Relaxed point defects in CaCN2 (R-3m)

Each is one defect in a periodic cell, named by the atoms that it adds and removes. Nearby atoms may have rearranged, and its site needn't be the most stable one. Unless it was free, the lattice is the bulk crystal's, which may come from another functional.

One N vacancy (C16Ca16N31, charge -3), relaxed in r2SCAN:
63
Lattice="7.3655 -4.2525 -4.9316 0 8.5049 -4.9316 7.3655 4.2525 4.9316" pbc="T T T"
C 7.357 0.121 -7.304
C 5.586 3.228 -7.306
C 9.178 3.238 -7.293
C 3.78 6.313 -7.308
C 7.385 6.328 -7.292
N 11.199 6.471 -6.207
N 7.331 0.065 -6.068
N 5.574 3.22 -6.075
N 9.169 3.245 -6.065
N 3.726 6.322 -6.071
N 7.378 6.324 -6.064
Ca 5.533 -1.059 -4.866
Ca 11.047 2.156 -4.883
Ca 1.855 5.321 -4.872
Ca 7.392 8.484 -4.876
Ca 7.397 2.265 -4.578
Ca 5.658 5.272 -4.575
Ca 9.057 5.224 -4.394
N 9.268 0.92 -3.699
N 11.252 4.287 -3.678
N 5.435 7.559 -3.695
N 9.35 7.588 -3.682
N 7.387 -2.163 -3.598
N 5.45 1.075 -3.644
N 3.658 4.177 -3.647
N 1.827 7.475 -3.599
N 12.956 7.482 -3.61
C 7.603 4.386 -2.768
C 9.245 0.932 -2.473
C 11.16 4.256 -2.452
C 5.435 7.542 -2.468
C 9.268 7.534 -2.456
C 5.472 1 -2.415
C 3.6 4.236 -2.418
N 6.842 3.96 -1.665
N 1.8 1.035 -1.421
N 12.965 1.109 -1.275
N 7.439 10.679 -1.276
N 5.495 0.907 -1.194
N 9.221 0.952 -1.245
N 11.156 4.231 -1.219
N 3.524 4.306 -1.197
N 5.438 7.521 -1.24
N 9.241 7.552 -1.224
Ca 8.892 3.318 -0.691
Ca 7.317 6.043 -0.684
Ca 5.516 3.189 -0.116
Ca 0.017 0.011 -0.003
Ca 3.615 -0.025 -0.044
Ca 11.126 0.039 -0.002
Ca 1.788 3.138 -0.046
Ca 11.014 6.361 -0.011
Ca 5.589 9.617 0.005
N 9.065 5.236 1.043
N 3.572 2.06 1.211
N 7.393 2.143 1.19
N 5.553 5.326 1.192
N 11.202 2.056 1.331
N 7.389 8.689 1.335
C 9.106 5.256 2.27
C 3.7 2.138 2.438
C 7.42 2.164 2.415
C 5.584 5.344 2.417

One N vacancy (C16Ca16N31, charge +1), relaxed in r2SCAN:
63
Lattice="7.3655 -4.2525 -4.9316 0 8.5049 -4.9316 7.3655 4.2525 4.9316" pbc="T T T"
Ca 7.367 4.252 -9.85
C 7.366 -0.01 -7.387
C 3.673 6.385 -7.387
C 11.059 6.385 -7.387
C 5.557 3.209 -7.343
C 9.175 3.209 -7.343
C 7.365 6.341 -7.342
N 7.366 -0.017 -6.157
N 3.669 6.39 -6.157
N 11.063 6.39 -6.156
N 5.574 3.222 -6.108
N 9.158 3.221 -6.109
N 7.365 6.325 -6.107
Ca 5.525 -1.074 -4.915
Ca 9.204 -1.074 -4.916
Ca 7.366 2.044 -4.949
Ca 3.684 2.128 -4.915
Ca 11.046 2.128 -4.916
Ca 1.837 5.326 -4.917
Ca 12.898 5.326 -4.916
Ca 5.457 5.355 -4.94
Ca 9.275 5.355 -4.941
Ca 3.671 8.507 -4.915
Ca 7.367 8.504 -4.917
Ca 11.058 8.508 -4.917
N 5.538 1.069 -3.682
N 9.194 1.069 -3.681
N 3.696 4.257 -3.681
N 11.037 4.257 -3.681
N 5.525 7.426 -3.68
N 9.207 7.426 -3.68
N 7.365 -2.14 -3.639
N 1.832 7.445 -3.641
N 12.9 7.446 -3.64
C 7.368 4.249 -2.85
C 5.531 1.065 -2.451
C 3.686 4.258 -2.45
C 11.046 4.258 -2.45
C 9.201 1.064 -2.45
C 5.523 7.437 -2.449
C 9.209 7.437 -2.449
N 7.363 4.251 -1.673
N 1.836 1.063 -1.258
N 12.895 1.062 -1.258
N 7.365 10.641 -1.258
N 5.525 1.065 -1.22
N 9.207 1.065 -1.22
N 3.683 4.258 -1.22
N 11.049 4.258 -1.22
N 5.525 7.444 -1.219
N 9.206 7.443 -1.219
Ca 5.482 3.166 0.012
Ca 9.251 3.164 0.012
Ca 7.365 6.431 0.015
N 3.689 2.127 1.247
N 11.043 2.127 1.246
N 7.365 2.174 1.209
N 5.568 5.288 1.21
N 9.163 5.288 1.209
N 7.366 8.503 1.247
C 7.365 2.159 2.443
C 5.552 5.3 2.444
C 9.179 5.3 2.443

One N vacancy (C16Ca16N31, charge -1, atomic moments summing to 1 μB), loosely relaxed in r2SCAN:
63
Lattice="7.3655 -4.2525 -4.9316 0 8.5049 -4.9316 7.3655 4.2525 4.9316" pbc="T T T"
Ca 7.366 4.253 -9.846
C 3.684 6.378 -7.385
C 11.047 6.378 -7.385
C 5.559 3.208 -7.331
C 9.172 3.208 -7.331
C 7.366 6.337 -7.324
N 7.366 0.026 -6.158
N 3.689 6.372 -6.151
N 11.043 6.374 -6.152
N 5.569 3.217 -6.1
N 9.161 3.217 -6.1
N 7.365 6.319 -6.093
Ca 5.53 -1.074 -4.925
Ca 9.199 -1.073 -4.925
Ca 3.685 2.127 -4.913
Ca 11.047 2.13 -4.913
Ca 1.833 5.322 -4.921
Ca 3.661 8.505 -4.927
Ca 7.364 8.5 -4.913
Ca 7.369 2.176 -4.748
Ca 5.588 5.29 -4.7
Ca 9.14 5.281 -4.695
N 5.496 1.017 -3.685
N 9.237 1.013 -3.686
N 3.614 4.239 -3.68
N 11.12 4.24 -3.681
N 5.486 7.522 -3.688
N 9.247 7.523 -3.688
N 7.366 -2.141 -3.626
N 1.822 7.446 -3.633
N 12.91 7.446 -3.632
C 7.374 4.353 -2.903
C 5.508 1.017 -2.456
C 9.224 1.013 -2.457
C 0.001 4.246 -2.461
C 3.63 4.257 -2.452
C 11.102 4.258 -2.452
C 5.485 7.492 -2.46
C 9.246 7.491 -2.46
N 7.358 4.206 -1.59
N 1.817 1.063 -1.27
N 12.915 1.062 -1.268
N 7.366 10.647 -1.262
N 5.519 1.019 -1.228
N 9.213 1.017 -1.228
N 3.646 4.272 -1.223
N 11.085 4.273 -1.223
N 5.487 7.465 -1.231
N 9.244 7.464 -1.231
Ca 5.595 3.223 -0.166
Ca 9.137 3.221 -0.171
Ca 7.362 6.284 -0.206
Ca 11.072 0.006 0.003
Ca 5.535 9.57 0.01
N 3.686 2.131 1.245
N 11.044 2.132 1.245
N 7.367 2.163 1.207
N 5.567 5.293 1.201
N 9.164 5.293 1.199
N 7.367 8.468 1.238
C 7.367 2.156 2.437
C 5.562 5.302 2.43
C 9.17 5.302 2.428

One N vacancy (C16Ca16N31, charge -2, atomic moments summing to 0.4 μB), loosely relaxed in r2SCAN:
63
Lattice="7.3655 -4.2525 -4.9316 0 8.5049 -4.9316 7.3655 4.2525 4.9316" pbc="T T T"
C 7.358 0.014 -7.381
C 5.547 3.203 -7.36
C 3.697 6.361 -7.374
C 11.038 6.375 -7.391
C 9.186 3.233 -7.315
C 7.391 6.335 -7.318
N 11.116 6.423 -6.167
N 7.347 0.008 -6.144
N 5.535 3.199 -6.13
N 9.178 3.239 -6.086
N 7.386 6.336 -6.089
N 3.695 6.359 -6.136
Ca 5.537 -1.068 -4.875
Ca 3.678 2.12 -4.921
Ca 11.055 2.142 -4.914
Ca 1.842 5.323 -4.885
Ca 7.383 8.504 -4.913
Ca 7.37 2.185 -4.767
Ca 5.584 5.29 -4.761
Ca 9.048 5.215 -4.436
N 9.238 0.989 -3.721
N 5.502 1.075 -3.659
N 3.684 4.221 -3.659
N 11.19 4.241 -3.672
N 5.486 7.497 -3.713
N 12.924 7.46 -3.661
N 9.265 7.554 -3.669
N 7.386 -2.162 -3.623
N 1.83 7.467 -3.62
C 7.672 4.412 -2.615
C 9.223 0.992 -2.493
C 5.475 7.493 -2.485
C 5.503 1.033 -2.428
C 3.64 4.248 -2.429
C 11.152 4.253 -2.443
C 9.257 7.528 -2.44
N 6.962 4.061 -1.553
N 1.819 1.041 -1.347
N 9.211 0.998 -1.264
N 12.927 1.086 -1.252
N 5.466 7.489 -1.257
N 7.41 10.659 -1.26
N 5.502 0.978 -1.203
N 3.578 4.28 -1.204
N 11.178 4.26 -1.211
N 9.272 7.543 -1.209
Ca 9.012 3.302 -0.457
Ca 7.345 6.182 -0.396
Ca 5.534 3.201 -0.054
Ca 0.004 0.002 -0.003
Ca 3.652 -0.014 -0.019
Ca 11.068 0.02 -0.004
Ca 1.803 3.156 -0.023
Ca 5.557 9.582 -0.007
N 9.124 5.27 1.119
N 3.604 2.078 1.238
N 7.406 2.142 1.207
N 5.551 5.344 1.217
N 11.072 2.112 1.261
N 7.374 8.537 1.253
C 9.148 5.277 2.348
C 7.411 2.151 2.434
C 5.561 5.342 2.444

One Ca vacancy (C16Ca15N32, charge -2), relaxed in r2SCAN:
63
Lattice="7.3655 -4.2525 -4.9316 0 8.5049 -4.9316 7.3655 4.2525 4.9316" pbc="T T T"
N 7.367 0.027 -6.171
N 3.701 6.372 -6.171
N 11.033 6.373 -6.171
N 5.549 3.203 -6.09
N 9.183 3.205 -6.091
N 7.365 6.355 -6.09
Ca 3.686 2.127 -4.934
Ca 7.367 2.134 -4.927
Ca 1.83 5.344 -4.933
Ca 5.53 5.315 -4.93
Ca 9.203 5.311 -4.931
N 5.497 1.074 -3.696
N 9.236 1.075 -3.695
N 3.685 4.219 -3.697
N 11.05 4.223 -3.697
N 7.366 4.253 -3.697
N 5.552 7.459 -3.698
N 9.184 7.459 -3.698
N 7.366 -1.751 -3.582
N 2.161 7.257 -3.582
N 12.578 7.259 -3.584
C 1.98 1.146 -2.552
C 12.754 1.145 -2.552
C 7.367 10.467 -2.553
C 3.684 -2.125 -2.469
C 5.522 1.061 -2.467
C 9.211 1.061 -2.466
C 0.002 4.254 -2.469
C 3.68 4.253 -2.468
C 7.367 4.255 -2.469
C 11.054 4.256 -2.468
C 5.522 7.448 -2.469
C 9.213 7.447 -2.469
C 7.366 -1.96 -2.384
C 1.98 7.362 -2.385
C 12.755 7.362 -2.385
N 2.156 1.247 -1.353
N 12.578 1.247 -1.354
N 7.368 10.248 -1.357
N 5.55 1.052 -1.238
N 9.182 1.051 -1.237
N 3.681 4.287 -1.24
N 7.367 4.257 -1.241
N 11.053 4.288 -1.239
N 5.495 7.433 -1.241
N 9.239 7.432 -1.24
Ca 3.649 0 -0.002
Ca 7.368 0.001 -0.003
Ca 11.084 0.005 -0.006
Ca 1.825 3.163 -0.005
Ca 5.533 3.199 -0.005
Ca 9.203 3.193 -0.006
Ca 12.907 3.161 -0.004
Ca 3.68 6.381 -0.004
Ca 7.366 6.375 -0.012
Ca 5.542 9.594 -0.001
N 3.702 2.136 1.234
N 11.033 2.136 1.234
N 7.367 2.159 1.154
N 5.548 5.306 1.153
N 9.186 5.306 1.153
N 7.367 8.482 1.234
C 3.685 2.128 2.463

One C vacancy (C15Ca16N32, charge -4), relaxed in r2SCAN:
63
Lattice="7.3655 -4.2525 -4.9316 0 8.5049 -4.9316 7.3655 4.2525 4.9316" pbc="T T T"
N 7.365 -0.075 -6.171
N 5.377 3.109 -6.245
N 9.355 3.109 -6.246
N 3.609 6.422 -6.172
N 11.123 6.423 -6.173
N 7.365 6.553 -6.249
Ca 5.527 -1.063 -4.934
Ca 3.682 2.126 -4.931
Ca 7.366 2.272 -4.834
Ca 5.649 5.249 -4.839
Ca 9.085 5.249 -4.839
N 7.366 4.257 -4.144
N 7.366 -2.136 -3.765
N 1.834 7.444 -3.762
N 12.899 7.444 -3.761
N 5.488 1.006 -3.694
N 9.246 1.005 -3.695
N 3.614 4.244 -3.695
N 11.119 4.243 -3.696
N 5.491 7.506 -3.696
N 9.24 7.505 -3.696
C 3.683 -2.126 -2.466
C 7.366 -2.036 -2.533
C 5.494 1.01 -2.466
C 9.24 1.008 -2.467
C 0.001 4.253 -2.467
C 3.621 4.253 -2.467
C 11.112 4.252 -2.468
C 1.919 7.399 -2.529
C 12.814 7.399 -2.528
C 5.492 7.497 -2.467
C 9.239 7.497 -2.468
C 1.919 1.107 -2.405
C 12.813 1.107 -2.404
C 7.366 10.542 -2.401
N 5.493 1.001 -1.238
N 9.24 1 -1.238
N 1.834 1.062 -1.172
N 12.898 1.062 -1.172
N 3.614 4.262 -1.238
N 11.118 4.261 -1.239
N 5.485 7.5 -1.239
N 9.244 7.5 -1.239
N 7.366 10.642 -1.169
N 7.364 4.247 -0.794
Ca 5.647 3.259 -0.091
Ca 9.084 3.258 -0.094
Ca 7.365 6.234 -0.098
Ca 3.682 0.001 -0.002
Ca 7.366 0.002 0
Ca 11.052 0 -0.001
Ca 1.838 3.191 -0.004
Ca 3.684 6.378 0
Ca 5.528 9.567 0
Ca 9.206 9.566 -0.001
N 3.609 2.082 1.238
N 11.123 2.084 1.239
N 7.367 8.582 1.238
N 7.367 1.953 1.315
N 5.377 5.397 1.312
N 9.356 5.397 1.311
C 3.683 2.126 2.464
Ca 7.365 4.253 4.928

One C vacancy (C15Ca16N32, charge -3, atomic moments summing to 0.7 μB), relaxed in r2SCAN:
63
Lattice="7.3655 -4.2525 -4.9316 0 8.5049 -4.9316 7.3655 4.2525 4.9316" pbc="T T T"
N 7.365 -0.054 -6.169
N 5.451 3.15 -6.2
N 9.28 3.151 -6.199
N 3.636 6.409 -6.169
N 11.098 6.41 -6.169
N 7.366 6.465 -6.2
Ca 5.529 -1.071 -4.932
Ca 3.683 2.127 -4.931
Ca 1.838 5.326 -4.932
Ca 7.368 2.255 -4.777
Ca 5.635 5.252 -4.775
Ca 9.098 5.251 -4.776
N 7.367 4.251 -3.914
N 7.366 -2.139 -3.724
N 5.479 1.005 -3.695
N 9.255 1.005 -3.695
N 3.61 4.237 -3.695
N 11.123 4.237 -3.695
N 1.832 7.446 -3.723
N 12.899 7.446 -3.724
N 5.499 7.51 -3.695
N 9.233 7.509 -3.695
C 3.684 -2.126 -2.467
C 7.366 -2.087 -2.489
C 5.492 1.005 -2.467
C 9.241 1.004 -2.467
C 0 4.253 -2.467
C 3.615 4.253 -2.467
C 11.118 4.253 -2.467
C 1.875 7.424 -2.489
C 12.856 7.423 -2.489
C 5.491 7.502 -2.467
C 9.241 7.501 -2.467
C 1.875 1.083 -2.445
C 12.857 1.082 -2.445
C 7.366 10.593 -2.445
N 5.5 0.996 -1.239
N 9.233 0.996 -1.238
N 1.831 1.06 -1.21
N 12.9 1.06 -1.21
N 3.61 4.269 -1.239
N 11.122 4.269 -1.239
N 5.478 7.501 -1.238
N 9.253 7.501 -1.239
N 7.365 10.645 -1.21
N 7.364 4.256 -1.021
Ca 5.634 3.253 -0.158
Ca 9.097 3.253 -0.158
Ca 7.367 6.252 -0.156
Ca 0.003 -0.001 -0.001
Ca 3.672 0 -0.001
Ca 7.366 0.001 -0.001
Ca 11.057 0.001 -0.001
Ca 1.838 3.182 -0.001
Ca 3.681 6.379 -0.001
Ca 5.53 9.577 -0.001
N 3.635 2.096 1.236
N 11.097 2.096 1.235
N 7.366 8.56 1.235
N 7.366 2.041 1.266
N 5.452 5.355 1.265
N 9.281 5.356 1.265
C 3.684 2.127 2.465

One interstitial N atom (C16Ca16N33, charge +1), loosely relaxed in r2SCAN:
65
Lattice="7.3655 -4.2525 -4.9316 0 8.5049 -4.9316 7.3655 4.2525 4.9316" pbc="T T T"
C 5.543 3.21 -7.391
C 9.191 3.208 -7.392
N 7.366 -0.22 -6.223
N 5.564 3.215 -6.156
N 9.175 3.211 -6.157
N 3.624 6.434 -6.186
N 7.366 6.401 -6.193
N 11.102 6.43 -6.183
Ca 7.369 1.893 -5.197
Ca 5.442 5.402 -5.091
Ca 9.289 5.396 -5.086
Ca 3.694 2.143 -4.929
Ca 11.04 2.141 -4.93
Ca 1.836 5.333 -4.932
Ca 12.889 5.334 -4.935
Ca 7.365 8.502 -4.931
N 7.365 -2.136 -3.721
N 5.57 1.073 -3.725
N 9.173 1.062 -3.726
N 3.745 4.292 -3.711
N 10.987 4.286 -3.708
N 5.515 7.407 -3.707
N 9.209 7.401 -3.704
N 1.844 7.455 -3.688
N 12.885 7.454 -3.686
N 7.35 4.841 -3.511
N 7.383 3.493 -3.439
C 7.366 -2.118 -2.493
C 1.867 1.07 -2.457
C 5.552 1.073 -2.49
C 9.184 1.067 -2.492
C 12.865 1.071 -2.455
C 3.722 4.276 -2.478
C 11.013 4.274 -2.476
C 5.515 7.434 -2.475
C 9.215 7.433 -2.472
C 7.367 10.611 -2.446
C 7.368 4.241 -2.249
N 5.531 1.075 -1.262
N 9.199 1.075 -1.263
N 1.86 1.042 -1.228
N 12.867 1.044 -1.226
N 3.7 4.258 -1.247
N 11.036 4.261 -1.245
N 5.516 7.461 -1.245
N 9.219 7.464 -1.243
N 7.364 10.633 -1.216
N 7.367 4.302 -1.026
Ca 3.682 0.018 0.002
Ca 11.045 0.005 0
Ca 1.865 3.143 -0.009
Ca 12.872 3.15 -0.009
Ca 5.52 3.183 0.067
Ca 9.212 3.186 0.063
Ca 7.37 6.434 0.058
N 3.692 2.117 1.225
N 11.042 2.115 1.223
N 5.5 5.349 1.246
N 9.236 5.348 1.244
N 7.365 8.558 1.201
N 7.369 2.089 1.255
C 11.014 2.149 2.449
C 7.365 8.418 2.419
C 3.715 2.148 2.451
Ca 7.365 4.255 4.913

One interstitial N atom (C16Ca16N33, charge +3), loosely relaxed in r2SCAN:
65
Lattice="7.3655 -4.2525 -4.9316 0 8.5049 -4.9316 7.3655 4.2525 4.9316" pbc="T T T"
N 9.918 4.903 -7.52
C 5.597 3.204 -7.362
C 9.124 3.001 -7.34
N 8.988 2.306 -6.409
N 11.672 7.01 -6.397
N 7.234 -0.006 -6.209
N 3.659 6.295 -6.158
N 7.395 6.361 -6.237
N 5.561 3.164 -6.134
Ca 5.523 5.295 -4.92
Ca 9.13 5.361 -4.903
Ca 7.231 1.993 -4.76
N 10.99 4.28 -3.851
N 7.304 -2.093 -3.766
N 7.424 4.212 -3.782
N 9.265 7.413 -3.781
N 9.216 0.942 -3.667
N 5.372 1.032 -3.675
N 3.645 4.268 -3.672
N 5.424 7.505 -3.749
N 12.998 7.496 -3.664
N 2.061 8.161 -3.32
C 7.415 4.265 -2.55
C 10.985 4.29 -2.61
C 7.334 -2.11 -2.538
C 5.48 1.085 -2.456
C 12.863 1.102 -2.494
C 14.683 4.257 -2.5
C 9.222 7.396 -2.55
C 5.419 7.507 -2.515
C 11.145 -1.948 -2.405
C 9.234 0.999 -2.434
C 3.677 4.201 -2.444
N 10.992 4.294 -1.384
N 1.846 1.059 -1.28
N 12.82 1.176 -1.27
N 7.395 4.318 -1.325
N 9.175 7.387 -1.325
N 5.401 7.516 -1.282
N 5.587 1.133 -1.229
N 9.25 1.059 -1.206
N 3.706 4.149 -1.21
N 7.456 10.666 -1.214
Ca 3.772 -0.046 -0.347
Ca 1.694 3.228 -0.173
Ca 9.186 3.24 -0.062
Ca 12.803 3.245 -0.066
Ca 5.683 3.267 -0.127
Ca 7.327 6.406 -0.053
Ca 11.004 6.379 -0.057
Ca 9.217 9.398 -0.132
Ca 7.385 0.014 0.002
Ca 3.717 6.274 0.07
Ca 5.624 9.594 0.07
Ca 11.089 0.19 0.181
N 5.538 5.268 1.21
N 9.158 5.349 1.189
N 7.412 8.529 1.203
N 7.345 2.15 1.254
N 10.998 2.287 1.26
N 3.151 1.588 1.611
C 9.184 5.33 2.414
C 7.406 2.158 2.482
C 11.008 2.162 2.478
Ca 7.257 4.36 4.759

One interstitial N atom (C16Ca16N33, charge -1), loosely relaxed in r2SCAN:
65
Lattice="7.3655 -4.2525 -4.9316 0 8.5049 -4.9316 7.3655 4.2525 4.9316" pbc="T T T"
C 9.207 3.221 -7.374
N 7.327 0.052 -6.175
N 5.519 3.19 -6.176
N 3.683 6.428 -6.182
N 7.354 6.435 -6.156
N 10.997 6.425 -6.166
N 9.195 3.214 -6.143
Ca 9.164 -1.028 -4.98
Ca 5.51 5.31 -4.973
Ca 5.529 -1.032 -4.914
Ca 11.044 2.139 -4.93
Ca 3.686 2.161 -4.918
Ca 7.354 2.158 -4.924
Ca 9.183 5.35 -4.933
Ca 7.329 8.582 -4.766
N 7.346 -2.09 -3.687
N 5.524 1.094 -3.677
N 9.183 1.086 -3.708
N 3.676 4.264 -3.687
N 7.346 4.268 -3.705
N 11.041 4.278 -3.719
N 5.426 7.27 -3.683
N 9.216 7.439 -3.669
N 1.852 7.481 -3.67
N 12.859 7.459 -3.703
C 3.688 -2.077 -2.48
C 7.352 -2.077 -2.455
C 10.906 -2.074 -2.464
C 1.856 1.092 -2.483
C 9.19 1.073 -2.476
C 3.689 4.268 -2.456
C 7.34 4.281 -2.473
C 11.073 4.299 -2.491
C 14.698 4.284 -2.475
C 5.469 7.345 -2.46
C 12.871 7.449 -2.476
C 5.526 1.097 -2.445
C 12.876 1.108 -2.439
C 9.212 7.454 -2.439
C 7.178 10.552 -2.398
N 1.848 1.093 -1.253
N 11.101 4.317 -1.26
N 5.528 1.1 -1.217
N 9.198 1.069 -1.247
N 12.874 1.105 -1.209
N 3.695 4.271 -1.225
N 7.344 4.292 -1.244
N 5.512 7.426 -1.231
N 9.208 7.469 -1.21
N 7.413 10.688 -1.148
Ca 9.241 3.242 -0.068
Ca 5.536 9.61 -0.094
Ca 3.697 0.048 0.045
Ca 11.026 0.027 0.009
Ca 7.357 6.392 0.007
Ca 9.182 9.634 -0.019
Ca 5.547 3.181 0.142
N 3.453 2.18 1.245
N 11.068 2.17 1.22
N 9.231 5.354 1.218
N 7.34 8.517 1.229
N 7.679 2.292 1.284
N 5.511 5.364 1.263
N 6.251 1.553 1.674
Ca 7.378 4.246 4.911

One interstitial N atom (C16Ca16N33, charge -3), relaxed in r2SCAN:
65
Lattice="7.3655 -4.2525 -4.9316 0 8.5049 -4.9316 7.3655 4.2525 4.9316" pbc="T T T"
C 7.379 0.007 -7.381
C 9.113 3.166 -7.42
C 7.301 6.309 -7.426
C 3.693 6.389 -7.38
N 9.122 3.119 -6.19
N 5.512 3.181 -6.213
N 10.645 6.141 -6.197
N 7.263 6.345 -6.195
N 7.353 0.03 -6.148
N 3.7 6.36 -6.146
Ca 5.511 5.296 -4.954
Ca 3.702 2.132 -4.936
Ca 7.335 2.123 -4.949
Ca 9.162 5.29 -4.925
Ca 5.534 -0.997 -4.848
Ca 1.906 5.293 -4.848
N 9.205 1.097 -3.762
N 5.557 7.417 -3.762
N 7.316 -2.215 -3.722
N 3.742 4.212 -3.652
N 11.047 4.219 -3.693
N 1.742 7.438 -3.717
N 12.887 7.442 -3.741
N 9.178 7.456 -3.694
N 5.522 1.129 -3.645
N 7.26 4.189 -3.647
C 9.209 1.094 -2.534
C 12.908 1.354 -2.505
C 11.073 4.261 -2.47
C 5.554 7.427 -2.534
C 12.882 7.437 -2.517
C 9.227 7.46 -2.471
C 7.626 10.502 -2.507
C 5.532 1.119 -2.407
C 3.734 4.235 -2.415
C 7.315 4.224 -2.414
N 1.819 1.047 -1.285
N 9.211 1.089 -1.306
N 12.923 1.412 -1.282
N 5.547 7.438 -1.306
N 7.684 10.49 -1.284
N 5.544 1.097 -1.184
N 3.718 4.264 -1.192
N 7.382 4.266 -1.189
N 11.087 4.306 -1.235
N 9.272 7.451 -1.236
Ca 11.137 -0.203 -0.38
Ca 5.393 9.74 -0.374
Ca 7.404 -0.026 -0.068
Ca 3.687 6.427 -0.065
Ca 9.262 3.174 -0.039
Ca 7.374 6.434 -0.038
Ca 3.64 0.117 0.127
Ca 1.919 3.092 0.115
Ca 5.501 3.18 0.512
N 7.596 2.002 1.194
N 9.213 5.318 1.188
N 5.536 5.577 1.196
N 3.58 2.073 1.277
N 11.06 2.174 1.255
N 7.417 8.492 1.254
C 9.202 5.31 2.42
C 3.995 2.306 2.581
N 5.154 2.976 2.863
Ca 7.221 4.171 4.671

One interstitial N atom (C16Ca16N33, charge +2, atomic moments summing to 0.7 μB), loosely relaxed in r2SCAN:
65
Lattice="7.3655 -4.2525 -4.9316 0 8.5049 -4.9316 7.3655 4.2525 4.9316" pbc="T T T"
N 9.701 5.029 -7.572
C 5.58 3.203 -7.364
N 9.082 2.361 -6.41
N 11.694 6.897 -6.401
N 7.262 -0.025 -6.201
N 3.652 6.317 -6.155
N 7.282 6.434 -6.205
N 5.553 3.178 -6.134
Ca 9.087 -1.044 -5.032
Ca 9.124 5.365 -5.021
Ca 5.518 5.308 -4.906
Ca 7.367 8.522 -4.909
Ca 7.267 2.01 -4.813
N 10.967 4.295 -3.866
N 7.444 4.224 -3.793
N 9.268 7.388 -3.791
N 7.258 -2.065 -3.736
N 5.405 1.044 -3.675
N 9.212 0.977 -3.667
N 3.65 4.245 -3.657
N 5.444 7.489 -3.717
N 12.969 7.479 -3.665
N 1.976 8.152 -3.394
C 7.425 4.261 -2.561
C 10.975 4.296 -2.626
C 9.233 7.389 -2.56
C 7.259 -2.062 -2.507
C 5.485 1.088 -2.453
C 1.807 7.275 -2.45
C 5.448 7.489 -2.484
C 9.224 1.014 -2.434
C 3.682 4.178 -2.428
N 10.995 4.289 -1.398
N 1.841 1.067 -1.284
N 12.857 1.161 -1.267
N 7.393 4.295 -1.334
N 9.193 7.401 -1.332
N 5.449 7.49 -1.251
N 5.566 1.13 -1.224
N 9.237 1.054 -1.205
N 3.715 4.124 -1.195
N 7.494 10.674 -1.195
Ca 3.758 -0.038 -0.259
Ca 14.653 0.095 -0.097
Ca 5.673 3.247 -0.097
Ca 9.197 3.227 -0.061
Ca 12.799 3.24 -0.057
Ca 7.343 6.394 -0.056
Ca 11.019 6.372 -0.057
Ca 9.233 9.414 -0.1
Ca 3.708 6.287 0.047
Ca 11.104 0.144 0.122
Ca 5.616 9.597 0.051
N 5.542 5.27 1.212
N 9.171 5.336 1.185
N 7.416 8.517 1.21
N 7.358 2.16 1.275
N 11 2.239 1.256
N 3.131 1.66 1.539
C 5.519 5.346 2.441
C 9.187 5.328 2.413
C 7.337 8.495 2.439
C 3.804 2.24 2.486
C 7.431 2.168 2.503
C 11.007 2.151 2.478

One interstitial N atom (C16Ca16N33, charge -2, atomic moments summing to 0.7 μB), loosely relaxed in r2SCAN:
65
Lattice="7.3655 -4.2525 -4.9316 0 8.5049 -4.9316 7.3655 4.2525 4.9316" pbc="T T T"
C 9.153 3.176 -7.392
C 7.328 6.34 -7.395
N 7.353 0.032 -6.179
N 5.516 3.183 -6.219
N 9.149 3.151 -6.162
N 10.657 6.15 -6.226
N 3.702 6.362 -6.18
N 7.302 6.354 -6.165
Ca 7.344 2.129 -4.955
Ca 5.512 5.293 -4.957
Ca 5.534 -1.004 -4.856
Ca 3.694 2.139 -4.943
Ca 1.906 5.294 -4.858
Ca 9.153 5.285 -4.874
N 9.203 1.089 -3.757
N 5.55 7.418 -3.757
N 7.334 -2.17 -3.692
N 5.521 1.12 -3.655
N 3.735 4.217 -3.66
N 11.079 4.245 -3.7
N 1.789 7.432 -3.689
N 12.884 7.439 -3.748
N 9.217 7.467 -3.7
N 7.275 4.198 -3.646
C 9.203 1.09 -2.529
C 12.941 1.309 -2.481
C 11.087 4.266 -2.474
C 14.714 4.276 -2.48
C 5.547 7.425 -2.529
C 12.882 7.436 -2.522
C 9.237 7.467 -2.474
C 7.601 10.553 -2.481
C 11.06 10.607 -2.481
C 5.538 1.124 -2.42
C 3.744 4.236 -2.425
C 7.305 4.219 -2.412
N 1.822 1.051 -1.295
N 9.204 1.091 -1.3
N 12.974 1.361 -1.258
N 5.545 7.433 -1.3
N 7.663 10.56 -1.259
N 5.554 1.117 -1.195
N 7.345 4.246 -1.185
N 3.745 4.258 -1.2
N 11.082 4.29 -1.239
N 9.252 7.456 -1.24
Ca 11.116 -0.122 -0.301
Ca 5.456 9.69 -0.296
Ca 7.406 -0.008 -0.041
Ca 9.241 3.176 -0.03
Ca 3.692 6.412 -0.041
Ca 7.374 6.416 -0.03
Ca 3.643 0.073 0.068
Ca 1.886 3.118 0.057
Ca 5.486 3.172 0.372
N 7.537 2.045 1.221
N 3.552 2.052 1.21
N 11.06 2.103 1.219
N 9.217 5.318 1.179
N 5.545 5.504 1.221
N 7.355 8.522 1.221
C 9.203 5.312 2.411
C 3.915 2.26 2.489
N 5.026 2.903 2.909
Ca 7.317 4.223 4.798
